Relaxed point defects in HgCd4Te5 (R3m)

Each is one defect in a periodic cell, named by the atoms that it adds and removes. Nearby atoms may have rearranged, and its site needn't be the most stable one. Unless it was free, the lattice is the bulk crystal's, which may come from another functional.

One interstitial Ag atom (AgCd32Hg8Te40), relaxed in r2SCAN with the lattice free:
81
Lattice="-4.651 -8.0575 -0.0021 -9.3035 0.0009 -0.0021 -0.0106 21.4827 -37.9429" pbc="T T T"
Te -9.314 13.426 -35.119
Te -4.663 13.423 -35.12
Te -6.991 17.456 -35.12
Te -2.332 17.457 -35.123
Cd -11.64 12.083 -34.196
Cd -6.989 12.082 -34.195
Cd -9.315 16.111 -34.195
Cd -4.66 16.113 -34.216
Te -4.658 16.114 -31.363
Te -11.642 12.082 -31.34
Te -6.991 12.081 -31.339
Te -9.317 16.11 -31.339
Cd -9.318 10.732 -30.418
Cd -4.665 10.738 -30.411
Cd -6.979 14.774 -30.437
Cd -2.345 14.769 -30.415
Te -9.32 10.725 -27.564
Te -4.671 10.734 -27.554
Te -6.946 14.793 -27.584
Te -2.353 14.77 -27.562
Cd -9.283 13.444 -26.775
Cd -11.655 9.406 -26.605
Cd -6.992 9.394 -26.616
Cd -4.662 13.408 -26.603
Te -9.34 13.411 -23.881
Te -7.03 9.372 -23.764
Te -2.369 9.371 -23.754
Te -4.701 13.409 -23.754
Cd -2.368 12.064 -22.859
Cd -9.348 8.034 -22.805
Cd -4.709 8.057 -22.801
Cd -7.009 12.04 -22.801
Ag -4.203 5.632 -20.987
Te -6.654 4.217 -20.038
Te -9.366 8.023 -19.962
Te -11.477 3.926 -19.921
Te -4.667 8.244 -19.919
Hg -8.894 2.924 -18.851
Hg -2.372 6.689 -18.926
Hg -6.991 6.889 -18.927
Hg -9.161 10.648 -18.927
Te -4.655 2.678 -16.098
Te -6.987 6.718 -16.098
Te -2.333 6.712 -16.1
Te -9.303 2.688 -16.015
Cd -4.658 5.37 -15.162
Cd -11.644 1.336 -15.13
Cd -6.978 1.34 -15.126
Cd -9.308 5.375 -15.126
Te -11.627 1.346 -12.292
Te -6.963 1.336 -12.289
Te -9.304 5.39 -12.289
Te -4.655 5.371 -12.319
Cd -9.299 -0.003 -11.363
Cd -6.98 4.029 -11.365
Cd -2.327 4.036 -11.361
Cd -4.64 0.008 -11.324
Te -9.301 0 -8.524
Te -4.649 0.003 -8.494
Te -6.977 4.031 -8.524
Te -2.327 4.032 -8.522
Cd -11.623 -1.344 -7.575
Cd -6.98 -1.343 -7.574
Cd -9.304 2.688 -7.585
Cd -4.652 2.694 -7.573
Te -9.302 -5.368 -4.737
Te -4.651 -5.371 -4.744
Te -6.977 -1.341 -4.736
Te -2.323 -1.343 -4.735
Cd -9.302 -2.684 -3.8
Cd -4.651 -2.686 -3.803
Cd -6.978 1.345 -3.803
Cd -2.325 1.344 -3.802
Te -11.629 -6.713 -0.966
Te -6.977 -6.714 -0.965
Te -9.302 -2.684 -0.964
Te -4.652 -2.685 -0.964
Hg -11.628 -4.027 -0.042
Hg -6.978 -4.028 -0.036
Hg -9.304 0.001 -0.036
Hg -4.652 0.001 -0.035
